Relaxed structures: Pm-3m LaPd3(100) on F-43m BAs(100)

5 cells of LaPd3(100) on 8 of BAs(100), with [02-1] along [001]; the film is strained by +2.2% and +2.2% in the plane and −2.1% along its normal. The learned potential PET-MAD placed the film on the substrate, for up to three pairs of terminations. DFT then relaxed up to 6 Å on each side of the interface, with the rest of the substrate held and the rest of the film rigid, and the same atoms of each slab alone.

The interface (80 As, 80 B, 15 La and 45 Pd atoms), relaxed in r2SCAN+rVV10:
220
Lattice="6.7606 6.7606 0 -6.7606 6.7606 0 0 0 50.4" pbc="T T F"
As -3.383 4.646 7.434
As 3.378 4.646 7.434
As -3.382 8.893 7.433
As 3.379 8.893 7.433
B -4.37 5.006 9.177
B -2.394 5.01 9.179
B 2.39 5.006 9.177
B 4.367 5.01 9.179
B -4.374 8.517 9.171
B -2.389 8.52 9.174
B 2.387 8.517 9.171
B 4.371 8.52 9.174
As -4.964 6.762 10.055
As -1.793 6.765 10.052
As 1.796 6.762 10.055
As 4.967 6.765 10.052
As -1.741 3.385 10.188
As 1.741 3.38 10.19
As -1.741 10.146 10.188
As 1.741 10.141 10.19
B 0 0.001 11.197
B 0 6.762 11.197
B 0 3.382 11.309
B 0 10.142 11.309
B -3.379 6.762 11.429
B 3.382 6.762 11.429
B -3.379 3.38 11.491
B 3.381 3.38 11.491
As 0.001 1.676 12.494
As 0.001 5.089 12.494
As 0.001 8.436 12.494
As 0.001 11.85 12.494
As -3.38 5.082 12.6
As 3.381 5.082 12.6
As -3.38 8.44 12.599
As 3.381 8.44 12.599
B -1.69 1.69 13.737
B 1.69 1.69 13.737
B -5.07 5.07 13.737
B -1.69 5.07 13.737
B 1.69 5.07 13.737
B 5.07 5.07 13.737
B -1.69 8.451 13.737
B 1.69 8.451 13.737
As -1.69 3.38 14.933
As 1.69 3.38 14.933
As -5.07 6.761 14.933
As -1.69 6.761 14.933
As 1.69 6.761 14.933
As 5.07 6.761 14.933
As -1.69 10.141 14.933
As 1.69 10.141 14.933
B 0 0 16.128
B -3.38 3.38 16.128
B 0 3.38 16.128
B 3.38 3.38 16.128
B -3.38 6.761 16.128
B 0 6.761 16.128
B 3.38 6.761 16.128
B 0 10.141 16.128
As 0 1.69 17.323
As -3.38 5.07 17.323
As 0 5.07 17.323
As 3.38 5.07 17.323
As -3.38 8.451 17.323
As 0 8.451 17.323
As 3.38 8.451 17.323
As 0 11.831 17.323
B -1.69 1.69 18.518
B 1.69 1.69 18.518
B -5.07 5.07 18.518
B -1.69 5.07 18.518
B 1.69 5.07 18.518
B 5.07 5.07 18.518
B -1.69 8.451 18.518
B 1.69 8.451 18.518
As -1.69 3.38 19.713
As 1.69 3.38 19.713
As -5.07 6.761 19.713
As -1.69 6.761 19.713
As 1.69 6.761 19.713
As 5.07 6.761 19.713
As -1.69 10.141 19.713
As 1.69 10.141 19.713
B 0 0 20.908
B -3.38 3.38 20.908
B 0 3.38 20.908
B 3.38 3.38 20.908
B -3.38 6.761 20.908
B 0 6.761 20.908
B 3.38 6.761 20.908
B 0 10.141 20.908
As 0 1.69 22.103
As -3.38 5.07 22.103
As 0 5.07 22.103
As 3.38 5.07 22.103
As -3.38 8.451 22.103
As 0 8.451 22.103
As 3.38 8.451 22.103
As 0 11.831 22.103
B -1.69 1.69 23.298
B 1.69 1.69 23.298
B -5.07 5.07 23.298
B -1.69 5.07 23.298
B 1.69 5.07 23.298
B 5.07 5.07 23.298
B -1.69 8.451 23.298
B 1.69 8.451 23.298
As -1.69 3.38 24.494
As 1.69 3.38 24.494
As -5.07 6.761 24.494
As -1.69 6.761 24.494
As 1.69 6.761 24.494
As 5.07 6.761 24.494
As -1.69 10.141 24.494
As 1.69 10.141 24.494
B 0 0 25.689
B -3.38 3.38 25.689
B 0 3.38 25.689
B 3.38 3.38 25.689
B -3.38 6.761 25.689
B 0 6.761 25.689
B 3.38 6.761 25.689
B 0 10.141 25.689
As -3.367 5.072 26.847
As 3.372 5.071 26.828
As -0.001 1.687 26.895
As -0.006 5.069 26.87
As -3.385 8.446 26.941
As -0.002 8.447 26.89
As 3.382 8.454 26.944
As 0.03 11.833 26.862
B -5.006 5.074 28.036
B -1.713 5.082 28.044
B 1.707 5.065 28.003
B 5.056 5.078 27.951
B -1.642 1.693 28.147
B 1.645 1.688 28.137
B -1.65 8.449 28.13
B 1.641 8.45 28.125
As 5.108 6.671 29.247
As -1.671 10.222 29.209
As 1.636 3.431 29.28
As -1.654 3.453 29.317
As -5.075 6.708 29.326
As -1.667 6.706 29.347
As 1.643 6.698 29.265
As 1.677 10.182 29.29
B 3.372 6.625 30.318
B 0.028 10.987 30.282
B 3.374 3.505 30.352
B 0.028 4.178 30.411
B 0.046 5.998 30.432
B -3.377 6.961 30.426
B 3.383 9.986 30.438
B 0.028 12.715 30.361
As 3.592 8.226 31.513
As 3.234 5.089 31.64
As -3.169 8.621 31.66
Pd -1.108 9.934 31.83
Pd 6.108 7.326 31.91
Pd -0.734 7.261 32.085
Pd -1.182 3.226 32.155
As -3.611 4.16 32.282
Pd 0.766 5.019 32.332
Pd 0.763 11.723 32.336
Pd 1.408 8.943 32.53
Pd -3.796 6.518 32.585
Pd 1.394 2.26 32.681
Pd 4.924 5.354 33.391
La -1.642 5.57 34.425
Pd 0.897 6.968 34.509
La 3.704 8.214 34.516
La 2.414 4.257 34.611
La -6.059 6.921 34.618
La -0.499 9.705 34.616
Pd -0.371 2.957 34.728
Pd -3.244 8.213 34.691
Pd 2.321 11.021 34.67
Pd 4.97 5.599 36.039
Pd -2.488 3.629 36.646
Pd 1.625 8.986 36.633
Pd 1.6 2.214 36.713
Pd 0.222 4.891 36.69
Pd -3.731 6.297 36.663
Pd 2.572 6.407 36.678
Pd -1.017 7.549 36.653
Pd -2.533 9.941 36.719
Pd 0.615 11.582 36.728
Pd -1.026 1.222 36.758
Pd -0.405 2.898 38.773
La 2.295 4.249 38.758
La -1.762 5.601 38.758
Pd 5.004 5.603 38.773
La -5.818 6.954 38.758
Pd 0.947 6.955 38.773
Pd -3.109 8.307 38.773
La 3.647 8.306 38.758
La -0.41 9.658 38.758
Pd 2.299 11.011 38.773
Pd 1.627 2.221 40.845
Pd -2.43 3.573 40.845
Pd 0.273 4.927 40.846
Pd -3.783 6.279 40.846
Pd 2.979 6.277 40.845
Pd -1.077 7.629 40.845
Pd 5.682 7.632 40.846
Pd 1.625 8.984 40.846
Pd -2.431 10.336 40.846
Pd 0.275 11.685 40.845
Pd -0.402 2.9 42.603
Pd 5.007 5.604 42.603
Pd 0.95 6.956 42.603
Pd -3.106 8.309 42.603
Pd 2.302 11.013 42.603
La 2.3 4.257 42.986
La -1.756 5.609 42.986
La -5.813 6.961 42.986
La 3.652 8.313 42.986
La -0.404 9.665 42.986

The strained slab of Pm-3m LaPd3(100) alone (15 La and 45 Pd atoms), relaxed in r2SCAN+rVV10:
60
Lattice="6.7606 6.7606 0 -6.7606 6.7606 0 0 0 24" pbc="T T F"
Pd -0.981 1.665 6.819
Pd -3.433 6.81 6.834
Pd -2.391 9.48 6.807
Pd 1.332 11.627 6.804
Pd -2.89 3.84 6.859
Pd -0.169 4.396 6.851
Pd 5.414 5.52 6.931
Pd -0.62 7.258 6.907
Pd 1.677 2.307 7.013
Pd 1.625 8.894 7.069
La 2.354 4.435 8.617
La -5.821 6.9 8.74
La 3.777 8.274 8.744
La -0.443 9.747 8.76
La -1.781 5.622 8.867
Pd -0.3 2.93 9.142
Pd 0.988 7 9.093
Pd -3.156 8.341 9.136
Pd 2.352 10.937 9.179
Pd 4.992 5.627 9.469
Pd 1.654 2.255 10.986
Pd -2.386 3.564 11.009
Pd 0.323 4.954 10.979
Pd -3.779 6.294 11.004
Pd 2.895 6.318 11.012
Pd -1.062 7.653 11.002
Pd 5.75 7.731 11.027
Pd 1.644 8.968 10.996
Pd -2.463 10.273 11.02
Pd 0.373 11.666 11.037
Pd -0.378 2.909 13.002
La 2.321 4.26 12.988
La -1.735 5.612 12.988
Pd 5.03 5.613 13.002
La -5.791 6.964 12.988
Pd 0.974 6.965 13.002
Pd -3.082 8.317 13.002
La 3.674 8.316 12.988
La -0.383 9.668 12.988
Pd 2.326 11.021 13.002
Pd 1.654 2.231 15.075
Pd -2.403 3.583 15.075
Pd 0.3 4.938 15.075
Pd -3.756 6.29 15.075
Pd 3.006 6.287 15.075
Pd -1.051 7.64 15.075
Pd 5.709 7.642 15.075
Pd 1.652 8.994 15.075
Pd -2.404 10.346 15.075
Pd 0.302 11.696 15.075
Pd -0.375 2.91 16.833
Pd 5.033 5.615 16.833
Pd 0.977 6.967 16.833
Pd -3.079 8.319 16.833
Pd 2.329 11.023 16.833
La 2.327 4.267 17.215
La -1.73 5.62 17.215
La -5.786 6.972 17.215
La 3.679 8.324 17.215
La -0.378 9.676 17.215

The interface (80 As, 80 B, 15 La and 45 Pd atoms), relaxed in r2SCAN+rVV10:
220
Lattice="6.7606 6.7606 0 -6.7606 6.7606 0 0 0 50.4" pbc="T T F"
B 3.373 3.38 7.688
B 3.373 10.141 7.688
B -3.377 6.761 7.917
B 3.384 6.761 7.917
As 0.004 2.063 8.587
As 0.002 4.701 8.589
As 0.004 8.824 8.587
As 0.002 11.462 8.589
As -3.378 5.024 8.77
As 3.382 5.024 8.77
As -3.376 8.499 8.77
As 3.384 8.499 8.77
B -1.571 1.747 9.925
B 1.58 1.749 9.922
B -1.573 5.011 9.926
B 1.578 5.013 9.924
B -1.571 8.507 9.925
B 1.58 8.509 9.922
B -1.573 11.772 9.926
B 1.578 11.774 9.924
As -5.111 6.762 11.055
As -1.649 6.76 11.056
As 1.65 6.762 11.055
As 5.112 6.76 11.056
As -1.71 3.379 11.164
As 1.713 3.381 11.163
As -1.71 10.14 11.164
As 1.713 10.142 11.163
B -3.38 6.76 12.247
B 3.38 6.76 12.247
B 0 0 12.294
B -3.38 3.38 12.341
B 0.001 3.38 12.319
B 3.381 3.38 12.341
B 0 6.761 12.294
B 0.001 10.141 12.319
As 0 1.69 13.491
As -3.38 5.07 13.491
As 0 5.07 13.491
As 3.38 5.07 13.491
As -3.38 8.451 13.491
As 0 8.451 13.491
As 3.38 8.451 13.491
As 0 11.831 13.491
B -1.69 1.69 14.686
B 1.69 1.69 14.686
B -5.07 5.07 14.686
B -1.69 5.07 14.686
B 1.69 5.07 14.686
B 5.07 5.07 14.686
B -1.69 8.451 14.686
B 1.69 8.451 14.686
As -1.69 3.38 15.881
As 1.69 3.38 15.881
As -5.07 6.761 15.881
As -1.69 6.761 15.881
As 1.69 6.761 15.881
As 5.07 6.761 15.881
As -1.69 10.141 15.881
As 1.69 10.141 15.881
B 0 0 17.076
B -3.38 3.38 17.076
B 0 3.38 17.076
B 3.38 3.38 17.076
B -3.38 6.761 17.076
B 0 6.761 17.076
B 3.38 6.761 17.076
B 0 10.141 17.076
As 0 1.69 18.271
As -3.38 5.07 18.271
As 0 5.07 18.271
As 3.38 5.07 18.271
As -3.38 8.451 18.271
As 0 8.451 18.271
As 3.38 8.451 18.271
As 0 11.831 18.271
B -1.69 1.69 19.466
B 1.69 1.69 19.466
B -5.07 5.07 19.466
B -1.69 5.07 19.466
B 1.69 5.07 19.466
B 5.07 5.07 19.466
B -1.69 8.451 19.466
B 1.69 8.451 19.466
As -1.69 3.38 20.661
As 1.69 3.38 20.661
As -5.07 6.761 20.661
As -1.69 6.761 20.661
As 1.69 6.761 20.661
As 5.07 6.761 20.661
As -1.69 10.141 20.661
As 1.69 10.141 20.661
B 0 0 21.856
B -3.38 3.38 21.856
B 0 3.38 21.856
B 3.38 3.38 21.856
B -3.38 6.761 21.856
B 0 6.761 21.856
B 3.38 6.761 21.856
B 0 10.141 21.856
As 0 1.69 23.051
As -3.38 5.07 23.051
As 0 5.07 23.051
As 3.38 5.07 23.051
As -3.38 8.451 23.051
As 0 8.451 23.051
As 3.38 8.451 23.051
As 0 11.831 23.051
B -1.69 1.69 24.247
B 1.69 1.69 24.247
B -5.07 5.07 24.247
B -1.69 5.07 24.247
B 1.69 5.07 24.247
B 5.07 5.07 24.247
B -1.69 8.451 24.247
B 1.69 8.451 24.247
As -1.69 3.38 25.442
As 1.69 3.38 25.442
As -5.07 6.761 25.442
As -1.69 6.761 25.442
As 1.69 6.761 25.442
As 5.07 6.761 25.442
As -1.69 10.141 25.442
As 1.69 10.141 25.442
B -3.372 3.372 26.639
B -0.005 3.371 26.629
B 3.384 3.389 26.632
B -3.381 6.762 26.624
B 0.002 6.772 26.627
B 3.381 6.763 26.643
B -0.002 10.154 26.639
B -0.007 13.511 26.637
As -0.024 1.671 27.826
As -3.373 5.074 27.813
As 0.001 5.072 27.792
As 3.39 5.073 27.839
As -3.382 8.45 27.812
As 0.013 8.468 27.824
As 3.4 8.45 27.855
As -0.014 11.835 27.857
B 1.669 1.68 28.984
B -5.06 5.067 29.014
B -1.666 5.076 28.986
B 1.669 5.085 28.989
B -1.684 8.465 28.997
B 1.699 8.481 29.03
B 5.051 5.084 29.086
B 5.084 8.403 29.092
As -1.657 3.396 30.187
As 1.66 3.384 30.16
As -4.998 6.771 30.194
As -1.623 6.77 30.184
As 1.728 6.77 30.172
As -1.781 10.11 30.227
As 1.68 10.182 30.243
As 5.082 6.726 30.379
B -3.268 3.527 31.412
B -3.348 6.901 31.418
B 3.305 6.69 31.516
B -3.48 9.999 31.453
Pd -0.015 3.419 31.988
Pd 0.136 7.088 31.955
Pd -0.128 10.224 31.96
Pd 0.165 13 31.971
Pd -2.152 5.323 32.294
Pd -4.763 8.387 32.302
Pd 2.406 4.992 32.377
Pd -2.147 8.462 32.43
Pd 3.315 8.519 32.515
Pd 2.143 11.264 32.703
La -1.075 1.163 34.093
La -2.497 10.707 34.284
La 0.103 5.26 34.415
La -3.873 6.676 34.458
La 1.347 9.178 34.5
Pd -2.568 3.803 34.567
Pd 2.878 6.615 34.561
Pd 0.168 11.987 34.575
Pd 1.435 2.69 34.679
Pd -1.16 7.9 34.831
Pd 4.914 5.966 36.444
Pd -0.583 3.193 36.48
Pd 2.224 4.624 36.505
Pd -1.901 5.832 36.541
Pd -5.977 7.303 36.479
Pd 3.57 8.592 36.463
Pd -3.258 8.689 36.528
Pd 2.175 11.313 36.518
Pd 0.886 7.209 36.573
Pd -0.555 10.04 36.555
Pd 1.506 2.542 38.537
Pd -2.551 3.894 38.537
La 0.149 5.245 38.522
La -3.908 6.598 38.522
Pd 2.858 6.599 38.537
La 5.557 7.95 38.522
Pd -1.199 7.951 38.537
La 1.501 9.302 38.522
La -2.556 10.654 38.522
Pd 0.153 12.007 38.537
Pd -0.519 3.217 40.609
Pd 2.184 4.571 40.61
Pd -1.873 5.923 40.61
Pd 4.889 5.921 40.609
Pd -5.929 7.276 40.61
Pd 0.833 7.273 40.609
Pd -3.223 8.625 40.609
Pd 3.536 8.628 40.61
Pd -0.52 9.98 40.61
Pd 2.185 11.329 40.609
Pd 1.509 2.544 42.367
Pd -2.548 3.896 42.367
Pd 2.861 6.6 42.367
Pd -1.196 7.952 42.367
Pd 0.156 12.009 42.367
La 0.154 5.253 42.75
La -3.902 6.605 42.75
La 5.562 7.957 42.75
La 1.506 9.309 42.75
La -2.55 10.662 42.75

The interface (80 As, 80 B, 15 La and 45 Pd atoms), relaxed in r2SCAN+rVV10:
220
Lattice="6.7606 6.7606 0 -6.7606 6.7606 0 0 0 50.4" pbc="T T F"
As -3.383 4.646 7.162
As 3.378 4.646 7.162
As -3.382 8.893 7.162
As 3.379 8.893 7.162
B -4.37 5.006 8.905
B -2.394 5.01 8.907
B 2.39 5.006 8.905
B 4.367 5.01 8.907
B -4.374 8.517 8.899
B -2.389 8.52 8.902
B 2.387 8.517 8.899
B 4.371 8.52 8.902
As -4.964 6.762 9.783
As -1.793 6.765 9.78
As 1.796 6.762 9.783
As 4.967 6.765 9.78
As -1.741 3.385 9.916
As 1.741 3.38 9.918
As -1.741 10.146 9.916
As 1.741 10.141 9.918
B 0 0.001 10.926
B 0 6.762 10.926
B 0 3.382 11.038
B 0 10.142 11.038
B -3.379 3.38 11.219
B 3.381 3.38 11.219
B -3.379 6.762 11.157
B 3.382 6.762 11.157
As 0.001 1.676 12.222
As 0.001 5.089 12.222
As 0.001 8.436 12.222
As 0.001 11.85 12.222
As -3.38 5.082 12.328
As 3.381 5.082 12.328
As -3.38 8.44 12.327
As 3.381 8.44 12.327
B -1.69 1.69 13.466
B 1.69 1.69 13.466
B -5.07 5.07 13.466
B -1.69 5.07 13.466
B 1.69 5.07 13.466
B 5.07 5.07 13.466
B -1.69 8.451 13.466
B 1.69 8.451 13.466
As -1.69 3.38 14.661
As 1.69 3.38 14.661
As -5.07 6.761 14.661
As -1.69 6.761 14.661
As 1.69 6.761 14.661
As 5.07 6.761 14.661
As -1.69 10.141 14.661
As 1.69 10.141 14.661
B 0 0 15.856
B -3.38 3.38 15.856
B 0 3.38 15.856
B 3.38 3.38 15.856
B -3.38 6.761 15.856
B 0 6.761 15.856
B 3.38 6.761 15.856
B 0 10.141 15.856
As 0 1.69 17.051
As -3.38 5.07 17.051
As 0 5.07 17.051
As 3.38 5.07 17.051
As -3.38 8.451 17.051
As 0 8.451 17.051
As 3.38 8.451 17.051
As 0 11.831 17.051
B -1.69 1.69 18.246
B 1.69 1.69 18.246
B -5.07 5.07 18.246
B -1.69 5.07 18.246
B 1.69 5.07 18.246
B 5.07 5.07 18.246
B -1.69 8.451 18.246
B 1.69 8.451 18.246
As -1.69 3.38 19.441
As 1.69 3.38 19.441
As -5.07 6.761 19.441
As -1.69 6.761 19.441
As 1.69 6.761 19.441
As 5.07 6.761 19.441
As -1.69 10.141 19.441
As 1.69 10.141 19.441
B 0 0 20.636
B -3.38 3.38 20.636
B 0 3.38 20.636
B 3.38 3.38 20.636
B -3.38 6.761 20.636
B 0 6.761 20.636
B 3.38 6.761 20.636
B 0 10.141 20.636
As 0 1.69 21.832
As -3.38 5.07 21.832
As 0 5.07 21.832
As 3.38 5.07 21.832
As -3.38 8.451 21.832
As 0 8.451 21.832
As 3.38 8.451 21.832
As 0 11.831 21.832
B -1.69 1.69 23.027
B 1.69 1.69 23.027
B -5.07 5.07 23.027
B -1.69 5.07 23.027
B 1.69 5.07 23.027
B 5.07 5.07 23.027
B -1.69 8.451 23.027
B 1.69 8.451 23.027
As -1.69 3.38 24.222
As 1.69 3.38 24.222
As -5.07 6.761 24.222
As -1.69 6.761 24.222
As 1.69 6.761 24.222
As 5.07 6.761 24.222
As -1.69 10.141 24.222
As 1.69 10.141 24.222
B 0 0 25.417
B -3.38 3.38 25.417
B 0 3.38 25.417
B 3.38 3.38 25.417
B -3.38 6.761 25.417
B 0 6.761 25.417
B 3.38 6.761 25.417
B 0 10.141 25.417
As -3.372 8.445 26.545
As -0.009 1.684 26.602
As -0.026 5.075 26.616
As 0.012 8.448 26.599
As 3.371 8.452 26.555
As 0.007 11.831 26.633
As -3.382 5.072 26.684
As 3.378 5.074 26.663
B -5.023 8.44 27.724
B -1.715 8.434 27.713
B 5.004 8.455 27.747
B 1.616 5.086 27.827
B 1.738 8.461 27.759
B -1.658 5.076 27.904
B -1.644 11.822 27.867
B 1.655 11.826 27.899
As 1.647 3.349 28.938
As -5.079 6.82 29.044
As -1.672 6.845 29.044
As 1.657 6.802 29.008
As 5.082 6.809 29.021
As -1.67 10.047 28.972
As -1.702 3.322 29.056
As 1.682 10.085 29.075
B -0.006 2.505 29.825
B -0.01 0.865 29.899
B 0.011 7.638 29.976
B -0.019 9.306 30.003
B -3.403 10.11 30.024
B 3.344 6.718 30.156
B -3.355 6.832 30.224
B 3.383 10.108 30.294
As 3.653 4.941 31.234
As -3.748 8.594 31.308
As -3.309 5.166 31.433
As 3.355 8.291 31.409
Pd 0.612 8.713 32.016
La 0.435 1.946 32.854
La -0.642 11.427 32.888
La 1.711 6.13 33.056
La -1.852 7.399 33.091
Pd 3.298 3.367 33.374
Pd -0.903 4.662 33.405
Pd -4.802 5.988 33.373
Pd 4.588 7.418 33.436
La 3.179 10.063 33.616
Pd 1.194 4 35.118
Pd 3.92 5.354 35.139
Pd 6.664 6.697 35.095
Pd -4.17 8.095 35.131
Pd -1.398 9.445 35.158
Pd -1.383 2.627 35.307
Pd -0.113 6.718 35.265
Pd 2.486 7.958 35.345
Pd 1.108 10.788 35.307
Pd -2.812 5.476 35.354
Pd 3.244 3.334 37.204
Pd 4.599 7.386 37.24
La 0.594 1.951 37.256
Pd -0.808 4.677 37.274
Pd -4.872 6.046 37.256
La 1.893 5.968 37.309
La -2.164 7.451 37.302
Pd 0.533 8.747 37.28
La -0.861 11.486 37.278
La 3.248 10.095 37.363
Pd -1.486 2.656 39.285
Pd 1.218 4.01 39.285
Pd -2.838 5.362 39.285
Pd 3.922 5.361 39.285
Pd -0.134 6.713 39.285
Pd 6.626 6.714 39.285
Pd -4.191 8.065 39.285
Pd 2.57 8.066 39.285
Pd -1.486 9.418 39.285
Pd 1.218 10.769 39.285
Pd 3.245 3.333 41.285
Pd -0.811 4.686 41.285
Pd -4.868 6.038 41.285
Pd 4.597 7.39 41.285
Pd 0.541 8.742 41.285
La 0.545 1.983 41.404
La 1.897 6.039 41.404
La -2.16 7.392 41.404
La 3.249 10.096 41.404
La -0.807 11.448 41.404
Pd -1.489 2.655 43.252
Pd 1.214 4.013 43.251
Pd -2.843 5.365 43.251
Pd 3.919 5.359 43.252
Pd -0.137 6.712 43.252
Pd 6.622 6.717 43.251
Pd -4.193 8.064 43.252
Pd 2.566 8.069 43.251
Pd -1.491 9.421 43.251
Pd 1.215 10.768 43.252

The strained slab of Pm-3m LaPd3(100) alone (15 La and 45 Pd atoms), relaxed in r2SCAN+rVV10:
60
Lattice="6.7606 6.7606 0 -6.7606 6.7606 0 0 0 24" pbc="T T F"
La 0.518 1.973 6.952
La 1.87 6.03 6.952
La -2.186 7.382 6.952
La 3.222 10.086 6.952
La -0.834 11.438 6.952
Pd 3.223 3.323 7.304
Pd -0.833 4.675 7.304
Pd -4.889 6.027 7.304
Pd 4.576 7.379 7.304
Pd 0.519 8.731 7.304
Pd -1.51 2.647 9.066
Pd 1.195 3.999 9.066
Pd -2.861 5.351 9.066
Pd 3.899 5.351 9.066
Pd -0.157 6.703 9.066
Pd 6.604 6.703 9.066
Pd -4.214 8.055 9.066
Pd 2.547 8.055 9.066
Pd -1.509 9.407 9.066
Pd 1.195 10.76 9.066
La 0.518 1.97 11.147
Pd 3.223 3.323 11.108
Pd -0.834 4.675 11.108
Pd -4.89 6.027 11.108
La 1.87 6.027 11.147
La -2.186 7.379 11.147
Pd 4.575 7.379 11.108
Pd 0.519 8.731 11.108
La 3.223 10.083 11.147
La -0.834 11.435 11.147
Pd -1.51 2.646 13.129
Pd 1.194 3.999 13.129
Pd -2.862 5.351 13.129
Pd 3.899 5.35 13.129
Pd -0.158 6.702 13.129
Pd 6.603 6.703 13.129
Pd -4.214 8.054 13.129
Pd 2.546 8.055 13.129
Pd -1.51 9.408 13.129
Pd 1.194 10.759 13.129
Pd 3.221 3.323 15.129
Pd -0.835 4.675 15.129
Pd -4.891 6.027 15.129
Pd 4.573 7.379 15.129
Pd 0.517 8.731 15.129
La 0.521 1.972 15.248
La 1.873 6.029 15.248
La -2.183 7.381 15.248
La 3.225 10.085 15.248
La -0.831 11.437 15.248
Pd -1.513 2.645 17.096
Pd 1.19 4.002 17.095
Pd 3.896 5.349 17.096
Pd -2.866 5.354 17.095
Pd -0.161 6.701 17.096
Pd 6.598 6.706 17.095
Pd -4.217 8.053 17.096
Pd 2.542 8.058 17.095
Pd -1.514 9.411 17.095
Pd 1.192 10.757 17.096
